Relaxed point defects in Zr2TaC3 (I4/mmm)

Each is one defect in a periodic cell, named by the atoms that it adds and removes. Nearby atoms may have rearranged, and its site needn't be the most stable one. Unless it was free, the lattice is the bulk crystal's, which may come from another functional.

One interstitial Fe atom (C36FeTa12Zr24, net moment 1.7 μB), relaxed in r2SCAN with the lattice free:
73
Lattice="6.589 -6.5949 -0.0001 8.2502 1.6624 -6.9312 8.2503 1.6629 6.9314" pbc="T T T"
C 8.262 1.62 -4.801
C 11.583 -1.652 -4.694
Zr 13.195 -3.289 -4.644
Zr 10.066 0.016 -4.533
Zr 8.271 -4.879 -2.351
Zr 14.822 -1.698 -2.351
Zr 11.531 -4.924 -2.267
C 9.905 -3.271 -2.254
C 13.188 -3.305 -2.254
C 16.493 -3.332 -2.272
C 6.6 -3.244 -2.272
Zr 11.562 -1.652 -2.267
Zr 4.928 -1.641 -2.299
Zr 8.252 -1.622 -2.298
Zr 8.252 1.641 -2.298
Zr 11.577 1.659 -2.299
C 19.81 -3.286 -2.226
C 3.293 0.005 -2.235
C 6.593 0.015 -2.221
C 9.911 0.003 -2.221
C 13.211 0.014 -2.235
C 16.5 -0.046 -2.237
Zr 14.87 1.666 -2.222
Ta 6.635 -6.117 -0.14
Ta 16.458 -0.46 -0.141
C 4.925 -4.87 -0.021
C 11.549 -4.932 0.006
C 8.302 -4.842 -0.024
Ta 16.494 -3.426 -0.01
Ta 3.375 -3.288 0.003
Ta 9.888 -3.307 0.004
Ta 13.205 -3.269 0.004
Ta 19.718 -3.288 0.003
Ta 6.6 -3.151 -0.01
C 14.791 -1.734 -0.024
C 18.168 -1.706 -0.021
C 1.807 -1.563 0.049
C 4.955 -1.623 0.008
C 8.258 -1.622 -0.007
C 11.544 -1.645 0.006
Ta 3.379 -0.04 0.004
Ta 6.618 0.028 0.002
Ta 9.886 -0.01 0.002
Ta 13.124 0.059 0.004
C 8.246 1.641 -0.007
C 11.55 1.641 0.008
C 14.697 1.581 0.049
Fe 16.502 1.671 0.766
C 16.493 0.062 2.13
C 6.608 -3.283 2.238
C 9.897 -3.301 2.234
C 13.196 -3.275 2.234
C 16.485 -3.293 2.238
C 19.76 -3.262 2.237
Zr 8.264 -4.94 2.29
Zr 11.568 -4.939 2.285
Zr 5.005 -1.633 2.332
Zr 8.255 -1.634 2.302
Zr 11.525 -1.637 2.286
Zr 14.829 -1.636 2.29
Zr 18.148 -1.625 2.287
C 3.351 0.014 2.261
C 6.614 0.014 2.268
C 9.89 0.005 2.268
C 13.153 0.005 2.261
Zr 8.249 1.653 2.302
Zr 11.5 1.652 2.332
Zr 14.689 1.666 2.398
Zr 9.92 -3.337 4.588
Zr 13.173 -3.239 4.589
C 14.844 -4.868 4.695
C 11.534 -1.628 4.705
Zr 9.884 0.015 4.71
